Relaxed surfaces of Mg6PSb3 (Ia-3)

Miller indices refer to the conventional cell with roughly a = 12.9 Å. A slab's termination, or an adsorbate's site, needn't be the most stable one. Unless it was free, the lattice is the bulk crystal's, which may come from another functional.

A (111) slab (72 Mg, 12 P and 36 Sb atoms), relaxed in r2SCAN+rVV10:
120
Lattice="18.3078 0 0 9.1539 15.855 0 0 0 24.0313" pbc="T T F"
Mg 18.298 2.4 7.401
Mg 25.388 14.647 7.401
Mg 11.237 14.663 7.401
Mg 4.668 2.585 7.876
Mg 13.735 2.75 7.876
Mg 9.059 10.519 7.876
Sb 13.891 0.018 7.951
Mg 8.787 2.396 8.025
Sb 11.227 3.739 8.009
Sb 2.223 3.816 7.951
Sb 6.778 4.263 8.009
Mg 11.839 6.412 8.025
Mg 15.693 6.52 7.999
Mg 6.835 7.047 8.025
Sb 9.456 7.853 8.009
Mg 23.123 10.331 7.999
Sb 11.347 12.021 7.951
Mg 16.107 14.86 7.999
P 0 0 8.233
Sb 18.101 7.769 8.236
Sb 20.837 11.791 8.236
Sb 15.986 12.15 8.236
Sb 16.172 3.84 8.362
Sb 25.205 12.085 8.362
Sb 13.547 15.785 8.362
P 22.843 7.926 8.473
P 13.751 7.965 8.473
P 18.33 15.819 8.473
Mg 20.465 9.044 8.937
Mg 15.907 9.465 8.937
Mg 18.551 13.201 8.937
Mg 11.441 0.964 9.108
Mg 4.269 5.465 9.108
Mg 11.752 9.426 9.108
Mg 18.603 5.236 9.402
Mg 13.54 12.981 9.402
Mg 22.78 13.493 9.402
Mg 16.081 1.099 9.478
Mg 2.066 1.379 9.478
Mg 9.315 13.377 9.478
Mg 7.081 4.106 10.842
Mg 11.212 4.079 10.842
Mg 9.169 7.67 10.842
Mg 8.955 0.004 11.023
Mg 13.827 7.753 11.023
Mg 4.68 8.098 11.023
Mg 18.004 7.791 11.12
Mg 20.866 11.697 11.12
Mg 16.052 12.222 11.12
Mg 16.064 4.206 11.267
Mg 24.941 11.809 11.267
Mg 13.918 15.695 11.267
Sb 11.292 1.405 11.942
Sb 4.725 5.373 11.942
Sb 20.446 9.037 11.854
Sb 11.445 9.076 11.942
Sb 15.911 9.485 11.854
Sb 18.566 13.189 11.854
P 9.154 5.285 12.016
P 18.308 5.285 12.016
P 13.731 13.212 12.016
P 22.885 13.212 12.016
Sb 6.863 1.494 12.09
Sb 13.583 5.197 12.09
Sb 7.016 9.165 12.09
Sb 2.397 1.085 12.178
Sb 16.169 1.533 12.178
Sb 8.895 13.236 12.178
Mg 20.552 6.364 12.764
Mg 13.544 10.73 12.764
Mg 20.828 14.616 12.764
Mg 18.611 2.779 12.911
Mg 11.409 14.203 12.911
Mg 24.903 14.728 12.911
Mg 13.628 2.472 13.008
Mg 4.481 2.817 13.008
Mg 9.353 10.566 13.008
Mg 9.139 2.9 13.19
Mg 7.096 6.491 13.19
Mg 11.227 6.464 13.19
Mg 18.012 5.334 14.63
Mg 16.242 9.191 14.554
Mg 20.535 9.471 14.554
Mg 22.99 12.932 14.63
Mg 18.146 13.048 14.554
Mg 13.921 13.444 14.63
Mg 6.555 1.144 14.923
Mg 14.039 5.105 14.923
Mg 6.867 9.606 14.923
Mg 2.401 1.105 15.095
Mg 16.151 1.526 15.095
Mg 8.911 13.224 15.095
P 4.557 2.605 15.558
P 13.773 2.644 15.558
P 9.132 10.606 15.558
Sb 20.444 6.73 15.67
Sb 13.915 10.64 15.67
Sb 20.565 14.34 15.67
Sb 18.515 2.8 15.795
P 18.308 10.57 15.798
Sb 11.476 14.275 15.795
Sb 24.933 14.634 15.795
Mg 13.493 0.239 16.032
Sb 8.851 2.717 16.022
Mg 11.472 3.523 16.007
Mg 2.615 4.05 16.032
Mg 6.468 4.158 16.007
Sb 11.529 6.307 16.022
Sb 7.081 6.831 16.022
Mg 9.521 8.174 16.007
Mg 11.354 11.565 16.032
Sb 16.084 6.754 16.08
Sb 22.724 10.552 16.08
Sb 16.115 14.404 16.08
Mg 9.249 0.051 16.155
Mg 4.573 7.82 16.155
Mg 13.639 7.985 16.155
Mg 18.317 8.17 16.63
Mg 16.224 11.762 16.63
Mg 20.382 11.778 16.63

A (110) slab (48 Mg, 8 P and 24 Sb atoms), relaxed in r2SCAN+rVV10 with the first 40 atoms held:
80
Lattice="11.2112 0 0 -3.7371 10.57 0 0 0 30.7988" pbc="T T F"
Mg 0.75 9.337 11.737
Mg 6.724 1.172 11.772
Sb 5.741 3.868 11.794
Mg 1.136 1.546 11.946
Sb 9.478 1.513 11.96
Mg 8.553 4.229 11.973
Sb 2.004 6.798 11.96
Sb -2.004 9.345 12.126
Mg 6.338 9.373 12.148
Mg 4.816 6.462 12.183
Mg 4.509 2.799 14.047
Mg 1.079 5.164 14.012
Sb 5.47 0.096 14.082
P 1.869 2.642 14.248
Mg 8.246 7.675 14.213
P 5.606 7.927 14.248
Mg 2.965 8.18 14.284
Mg -0.772 2.486 14.45
Sb -1.733 5.189 14.415
Mg 2.658 0.121 14.485
Mg 4.873 6.482 16.349
Mg 6.395 9.393 16.314
Sb 2.004 6.51 16.371
Mg 6.395 1.056 16.523
Sb 5.47 3.772 16.537
Sb -2.004 9.057 16.537
Mg 2.601 3.739 16.55
Sb 9.207 1.417 16.703
Mg 8.224 4.113 16.725
Mg -0.75 6.518 16.76
Mg 2.601 8.028 18.624
Mg -0.772 10.474 18.589
Sb 5.47 8.023 18.659
P 5.606 0 18.825
Mg -0.75 2.88 18.79
P -1.869 5.285 18.825
Mg 8.224 7.69 18.86
Sb 2.004 2.547 18.991
Mg 4.873 2.542 19.027
Mg 8.246 0.096 19.062
Sb 9.544 1.471 6.907
Sb 5.682 3.625 7.13
Sb -2.14 8.933 7.183
Sb 1.642 6.837 7.351
Mg -1.103 6.369 7.52
Mg 0.993 1.063 7.622
Mg 3.235 4.623 7.76
Mg 6.327 9.514 7.833
Mg 7.028 1.349 7.942
Mg 0.437 9.292 8.067
Mg 6.72 5.062 9.269
Mg 10.052 2.754 9.377
Mg 4.621 2.448 9.554
Sb 1.819 2.853 9.55
Mg 2.96 8.102 9.585
P -1.875 5.301 9.7
P 1.92 10.54 9.695
Mg 0.739 5.498 9.843
Sb 5.715 7.739 9.815
Mg -2.624 7.844 9.842
Mg -0.812 6.437 20.947
Mg 8.221 4.134 20.978
Mg 4.785 6.597 20.969
Sb 1.93 6.709 21.04
Sb -1.647 9.157 20.954
Sb 9.464 1.568 21.193
Mg 1.223 9.566 21.248
Mg 1.071 1.159 21.334
Mg 2.582 4.008 21.35
Sb 5.463 3.809 21.459
Mg 7.972 8.016 22.837
Mg 4.662 10.239 22.871
Mg -0.467 3.273 23.15
Mg 4.192 1.872 23.195
P 5.486 7.79 23.183
P 1.847 2.571 23.274
Mg 6.44 5.458 23.426
Sb 9.206 5.546 23.421
Mg 2.913 7.793 23.4
Sb 2.09 10.344 23.858
